Relaxed surfaces of Be2N2O7 (Pa-3)

Miller indices refer to the conventional cell with roughly a = 7.5 Å. A slab's termination, or an adsorbate's site, needn't be the most stable one. Unless it was free, the lattice is the bulk crystal's, which may come from another functional.

A (100) slab (16 Be, 16 N and 56 O atoms), relaxed in r2SCAN:
88
Lattice="7.5632 0 0 0 7.5632 0 0 0 27.5391" pbc="T T F"
O 2.378 0.131 6.401
O 1.403 3.912 6.401
O 4.076 1.346 6.934
O 7.269 5.127 6.934
N 2.895 0.886 7.166
N 0.887 4.668 7.166
Be 4.563 2.68 7.686
Be 6.781 6.462 7.686
O 7.521 0.057 7.969
O 6.137 2.415 8.04
O 3.824 3.839 7.969
O 5.207 6.197 8.04
O 2.377 1.262 8.281
O 1.405 5.043 8.281
Be 0.844 0.834 8.772
Be 2.937 4.615 8.772
N 6.769 2.935 8.992
N 4.576 6.717 8.992
O 0.292 2.432 9.335
O 3.489 6.213 9.335
O 5.028 0.172 9.552
O 6.317 3.954 9.552
O 1.256 0.183 10.421
O 2.526 3.965 10.421
O 3.993 2.379 10.585
O 7.352 6.161 10.585
N 2.959 2.961 11.013
N 0.822 6.742 11.013
Be 4.58 0.83 11.094
Be 6.765 4.612 11.094
O 6.172 1.272 11.677
O 5.173 5.053 11.677
O 3.768 0.016 11.906
O 0.014 3.797 11.906
O 2.413 2.546 12.062
O 1.369 6.327 12.062
N 6.747 0.823 12.697
Be 0.834 2.968 12.694
N 4.598 4.605 12.697
Be 2.947 6.75 12.694
O 0.225 1.375 13.12
O 3.557 5.157 13.12
O 5.038 3.574 13.256
O 6.307 7.356 13.256
O 1.256 3.574 14.283
O 2.525 7.356 14.283
O 4.006 1.375 14.419
O 7.339 5.157 14.419
N 2.965 0.823 14.842
Be 4.616 2.968 14.845
N 0.816 4.605 14.842
Be 6.729 6.75 14.845
O 6.195 2.546 15.477
O 5.15 6.327 15.477
O 7.549 0.016 15.633
O 3.796 3.797 15.633
O 2.39 1.272 15.863
O 1.392 5.053 15.863
Be 0.798 0.83 16.445
Be 2.984 4.612 16.445
N 6.741 2.961 16.526
N 4.604 6.742 16.526
O 0.211 2.379 16.954
O 3.571 6.161 16.954
O 5.038 0.183 17.118
O 6.307 3.965 17.118
O 1.247 0.172 17.988
O 2.535 3.954 17.988
O 4.074 2.432 18.204
O 7.271 6.213 18.204
N 2.988 2.935 18.548
N 0.794 6.717 18.548
Be 4.626 0.834 18.768
Be 6.719 4.615 18.768
O 6.158 1.262 19.258
O 5.187 5.043 19.258
O 2.356 2.415 19.499
O 1.426 6.197 19.499
O 3.739 0.057 19.57
O 0.042 3.839 19.57
Be 0.782 2.68 19.853
Be 3 6.462 19.853
N 6.677 0.886 20.373
N 4.668 4.668 20.373
O 0.295 1.346 20.605
O 3.487 5.127 20.605
O 6.16 0.131 21.138
O 5.185 3.912 21.138

A (110) slab (16 Be, 16 N and 56 O atoms), relaxed in r2SCAN:
88
Lattice="7.5632 0 0 0 10.696 0 0 0 25.306" pbc="T T F"
O 4.097 0.636 5.97
O 4.978 9.491 6.674
N 4.269 10.534 6.837
O 1.381 9.156 7.389
O 6.328 7.488 7.685
Be 4.907 8.25 7.73
O 3.75 10.664 8.022
O 3.757 7.764 8.4
O 3.691 2.696 8.467
O 0.023 5.971 8.548
N 0.929 9.296 8.486
N 6.761 6.828 8.699
O 7.443 10.012 8.661
Be 3.44 1.325 8.752
Be 4.47 3.684 9.125
O 6.322 1.536 9.444
Be 2.911 7.969 9.531
O 1.425 8.734 9.537
O 6.018 3.674 9.624
O 3.958 5.176 9.556
N 6.723 2.642 9.846
O 6.286 7.176 9.835
Be 6.869 10.616 10.078
O 2.751 0.779 10.183
N 2.876 5.322 10.193
O 5.301 9.831 10.19
O 0.239 2.767 10.448
O 2.412 6.449 10.381
O 2.339 4.293 10.667
O 3.636 8.757 11.055
N 4.647 9.464 11.197
O 0.069 0.079 11.26
N 3.086 1.176 11.331
Be 6.716 6.483 11.295
O 4.077 1.945 11.429
Be 0.774 4.186 11.412
O 7.535 5.337 11.428
O 5.137 6.375 12.073
O 7.341 7.95 12.094
O 5.087 4.218 12.248
O 2.479 0.775 12.331
O 4.998 9.868 12.34
Be 0.871 10.65 12.406
N 4.601 5.346 12.528
N 0.82 8.024 12.778
Be 4.653 2.72 12.9
O 6.261 1.899 12.975
O 1.217 3.502 12.966
O 1.305 9.152 13.058
O 3.559 5.42 13.212
O 1.355 6.995 13.233
O 0.295 0.729 13.877
O 3.753 8.033 13.878
Be 4.556 9.184 13.894
N 6.868 1.498 13.975
O 3.851 2.595 14.046
Be 2.935 6.887 14.011
N 0.865 3.906 14.109
O 7.417 4.613 14.251
O 6.12 9.077 14.639
O 6.194 6.921 14.925
O 4.02 10.603 14.858
O 6.533 1.895 15.124
O 1.519 3.539 15.116
N 6.657 8.048 15.113
Be 3.087 2.754 15.228
N 2.942 0.032 15.46
O 2.505 6.194 15.471
O 0.176 8.194 15.75
O 2.237 9.696 15.682
O 5.206 4.636 15.769
Be 6.692 5.402 15.775
O 2.54 1.138 15.862
Be 0.688 9.686 16.181
Be 7.222 1.349 16.555
O 3.662 3.358 16.645
N 2.979 6.542 16.607
N 4.711 4.074 16.82
O 3.805 7.399 16.758
O 7.473 10.674 16.839
O 7.538 5.606 16.906
O 7.532 2.707 17.284
Be 1.125 5.12 17.576
O 2.546 5.882 17.621
O 5.163 4.214 17.917
N 0.487 2.836 18.469
O 1.197 3.879 18.632
O 0.315 2.038 19.336

A (210) slab (32 Be, 32 N and 112 O atoms), relaxed in r2SCAN with the first 98 atoms held:
176
Lattice="7.5632 0 0 0 16.9119 0 0 0 29.4626" pbc="T T F"
N 4.604 5.661 10.981
N 6.741 14.117 10.981
O 7.356 3.886 11.237
O 3.989 12.342 11.237
O 0 6.765 11.349
O 3.782 15.221 11.349
O 3.574 1.187 11.461
O 0.208 9.643 11.461
N 2.959 7.869 11.717
N 0.823 16.324 11.717
N 0.823 3.75 11.936
N 2.959 12.206 11.936
O 7.356 0.053 12.027
O 1.387 2.635 12.009
O 3.989 8.509 12.027
O 2.395 11.091 12.009
O 5.039 5.617 12.155
O 6.306 14.073 12.155
Be 0.813 6.401 12.44
Be 2.968 14.857 12.44
O 1.257 4.716 12.605
O 2.395 7.141 12.566
O 2.525 13.172 12.605
O 1.387 15.597 12.566
Be 2.968 2.291 12.676
Be 0.813 10.747 12.676
O 3.782 3.382 13.04
O 0 11.838 13.04
Be 4.595 4.474 13.404
Be 6.75 12.93 13.404
O 6.306 2.049 13.475
O 6.176 8.08 13.514
O 5.039 10.505 13.475
O 5.169 16.535 13.514
Be 6.75 0.364 13.64
Be 4.595 8.82 13.64
O 2.525 1.148 13.925
O 1.257 9.604 13.925
N 6.741 3.014 14.144
O 6.176 4.13 14.072
O 0.208 6.711 14.053
N 4.604 11.47 14.144
O 5.169 12.586 14.072
O 3.574 15.167 14.053
N 6.741 7.352 14.363
N 4.604 15.808 14.363
O 3.989 5.577 14.62
O 7.356 14.033 14.62
O 0 0 14.731
O 3.782 8.456 14.731
O 0.208 2.878 14.843
O 3.574 11.334 14.843
N 2.959 1.104 15.099
N 0.823 9.56 15.099
N 2.959 5.442 15.319
N 0.823 13.897 15.319
O 3.989 1.745 15.41
O 2.395 4.326 15.391
O 7.356 10.201 15.41
O 1.387 12.782 15.391
O 6.306 7.308 15.537
O 5.039 15.764 15.537
Be 2.968 8.092 15.823
Be 0.813 16.548 15.823
O 2.395 0.376 15.948
O 1.387 8.832 15.948
O 2.525 6.407 15.988
O 1.257 14.863 15.988
Be 0.813 3.982 16.059
Be 2.968 12.438 16.059
O 0 5.074 16.422
O 3.782 13.53 16.422
Be 6.75 6.165 16.786
Be 4.595 14.621 16.786
O 6.176 1.315 16.897
O 5.039 3.74 16.857
O 5.169 9.771 16.897
O 6.306 12.196 16.857
Be 4.595 2.055 17.022
Be 6.75 10.511 17.022
O 1.257 2.839 17.308
O 2.525 11.295 17.308
O 3.574 8.403 17.435
O 0.208 16.859 17.435
N 4.604 4.706 17.526
O 5.169 5.821 17.454
N 6.741 13.162 17.526
O 6.176 14.277 17.454
N 6.741 0.587 17.746
N 4.604 9.043 17.746
O 7.356 7.269 18.002
O 3.989 15.725 18.002
O 3.782 1.691 18.114
O 0 10.147 18.114
O 3.574 4.57 18.225
O 0.208 13.026 18.225
N 0.823 2.795 18.482
N 2.959 11.251 18.482
O 7.305 0.737 6.571
O 6.447 15.668 6.578
O 1.079 10.586 6.874
O 5.128 13.45 6.918
O 2.609 15.329 7.045
O 4.028 11.61 7.103
Be 6.569 14.137 7.122
N 7.159 16.587 7.09
O 0.2 13.433 7.414
N 4.756 12.423 7.594
N 1.367 10.53 8.027
N 3.068 14.95 8.083
Be 1.334 13.063 8.177
O 0.15 16.278 8.226
O 1.483 9.385 8.633
O 4.031 15.568 8.637
O 2.65 13.883 8.685
O 1.561 11.551 8.771
O 5.177 12.374 8.801
Be 0.432 0.404 9.369
O 0.087 1.78 9.533
Be 2.755 9.252 9.584
O 3.878 10.09 9.62
Be 4.666 11.247 9.912
O 6.262 8.842 10.139
O 6.116 14.831 10.115
O 5.09 0.373 10.151
O 5.15 6.527 10.189
Be 4.589 15.464 10.211
Be 6.821 2.554 10.38
O 1.226 16.38 10.531
O 3.7 4.984 10.565
Be 6.478 7.303 10.634
O 2.474 7.96 10.567
O 6.268 10.951 10.609
O 0.194 13.551 10.637
N 6.766 9.826 10.745
N 4.639 1.3 10.82
O 5.276 2.408 10.857
O 1.495 6.048 18.606
N 0.858 7.156 18.643
N 2.984 15.542 18.717
Be 2.696 1.153 18.829
O 3.976 11.817 18.826
O 6.255 0.496 18.896
O 7.482 3.472 18.897
O 5.008 8.988 18.932
O 2.487 14.417 18.854
Be 3.04 5.902 19.083
O 1.368 1.929 19.274
O 1.309 8.083 19.311
Be 0.807 9.904 19.251
O 2.335 10.537 19.348
O 2.48 16.526 19.323
Be 0.884 14.121 19.55
O 0.096 15.278 19.842
O 3.869 6.676 19.929
Be 6.536 16.116 19.878
Be 4.213 8.052 20.094
O 1.395 12.993 20.662
O 5.342 13.817 20.692
O 0.249 9.8 20.825
O 6.431 11.485 20.778
O 5.264 15.983 20.829
O 3.932 9.09 21.237
Be 5.115 12.305 21.286
N 6.85 10.418 21.379
N 5.148 14.838 21.436
N 0.974 12.945 21.869
O 3.982 11.935 22.048
Be 2.787 11.231 22.341
N 3.378 8.781 22.372
O 6.39 10.039 22.418
O 0.246 13.758 22.36
O 1.346 11.918 22.544
O 4.861 14.782 22.589
O 3.523 7.719 22.892
O 2.665 9.7 22.885

A (111) slab (24 Be, 24 N and 84 O atoms), relaxed in r2SCAN:
132
Lattice="10.696 0 0 5.348 9.263 0 0 0 26.9099" pbc="T T F"
O 12.781 4.821 6.84
O 8.481 5.047 6.84
O 10.826 8.658 6.84
O 5.384 1.548 6.893
O 3.996 3.826 6.893
O 6.664 3.889 6.893
N 5.69 0.435 7.409
N 2.879 4.118 7.409
N 7.474 4.711 7.409
Be 5.348 3.088 7.662
N 0 0 8.459
O 1.106 0.581 8.466
O 9.64 0.667 8.466
O 5.298 8.015 8.466
O 6.243 0.449 8.583
O 2.616 3.632 8.583
O 7.186 5.182 8.583
O 10.617 3.189 8.76
O 13.322 7.6 8.76
O 8.15 7.737 8.76
Be 9.601 2.253 8.963
Be 14.641 7.188 8.963
Be 7.847 9.085 8.963
O 5.348 3.088 9.101
Be 11.822 3.843 9.205
Be 8.113 6.366 9.205
Be 12.153 8.316 9.205
O 3.359 1.006 9.707
O 8.145 2.406 9.707
O 11.732 5.476 9.704
O 9.573 5.628 9.704
O 4.54 5.851 9.707
N 10.696 6.175 9.685
O 10.784 7.422 9.704
Be 5.348 3.088 10.489
N 3.842 0.857 10.866
N 8.033 2.899 10.866
N 4.169 5.508 10.866
O 12.412 3.247 11.02
O 7.302 6.153 11.02
O 12.374 9.126 11.02
O 11.407 1.343 11.203
O 6.156 7.976 11.203
O 14.525 9.207 11.203
O 4.571 1.735 11.349
O 6.908 3.091 11.349
O 4.565 4.437 11.349
O 9.079 3.126 11.514
O 14.145 6.299 11.514
O 8.864 9.1 11.514
N 8.022 0.13 11.691
N 1.45 2.251 11.691
N 6.572 6.882 11.691
Be 0 0 12.048
O 10.613 4.926 12.712
N 10.696 6.175 12.726
O 11.819 6.728 12.712
O 9.656 6.872 12.712
O 7.928 0.632 12.844
O 1.932 2.081 12.844
O 6.184 6.55 12.844
Be 9.196 3.967 13.053
Be 13.358 5.981 13.053
Be 9.533 8.578 13.053
O 0 0 13.455
O 5.348 0 13.455
O 2.674 4.632 13.455
O 8.022 4.632 13.455
Be 6.511 0.685 13.856
Be 2.686 3.282 13.856
Be 6.848 5.296 13.856
O 9.86 2.713 14.066
O 14.113 7.182 14.066
O 8.116 8.631 14.066
O 6.388 2.391 14.198
O 4.225 2.535 14.198
N 5.348 3.088 14.184
O 5.431 4.337 14.198
Be 0 0 14.862
N 9.472 2.381 15.219
N 14.594 7.012 15.219
N 8.022 9.133 15.219
O 7.18 0.163 15.396
O 1.899 2.964 15.396
O 6.965 6.137 15.396
O 11.479 4.826 15.561
O 9.136 6.172 15.561
O 11.473 7.528 15.561
O 1.519 0.056 15.707
O 9.888 1.287 15.707
O 4.637 7.92 15.707
O 3.67 0.137 15.89
O 8.742 3.11 15.89
O 3.632 6.016 15.89
N 11.875 3.755 16.044
N 8.011 6.364 16.044
N 12.202 8.406 16.044
Be 10.696 6.175 16.421
O 5.26 1.841 17.206
N 5.348 3.088 17.225
O 11.504 3.412 17.203
O 6.471 3.635 17.206
O 4.313 3.787 17.206
O 7.899 6.857 17.203
O 12.685 8.257 17.203
Be 3.891 0.947 17.705
Be 7.931 2.897 17.705
Be 4.222 5.42 17.705
O 10.696 6.175 17.809
Be 8.198 0.178 17.947
Be 1.403 2.075 17.947
Be 6.443 7.01 17.947
O 7.894 1.526 18.15
O 2.722 1.663 18.15
O 5.427 6.074 18.15
O 8.858 4.081 18.327
O 13.429 5.631 18.327
O 9.801 8.814 18.327
O 10.746 1.248 18.444
O 6.404 8.596 18.444
O 14.938 8.682 18.444
N 0 0 18.451
Be 10.696 6.175 19.248
N 8.57 4.553 19.501
N 13.165 5.145 19.501
N 10.354 8.828 19.501
O 9.38 5.374 20.016
O 12.048 5.437 20.016
O 10.66 7.715 20.016
O 5.218 0.605 20.07
O 7.563 4.216 20.07
O 3.263 4.442 20.07
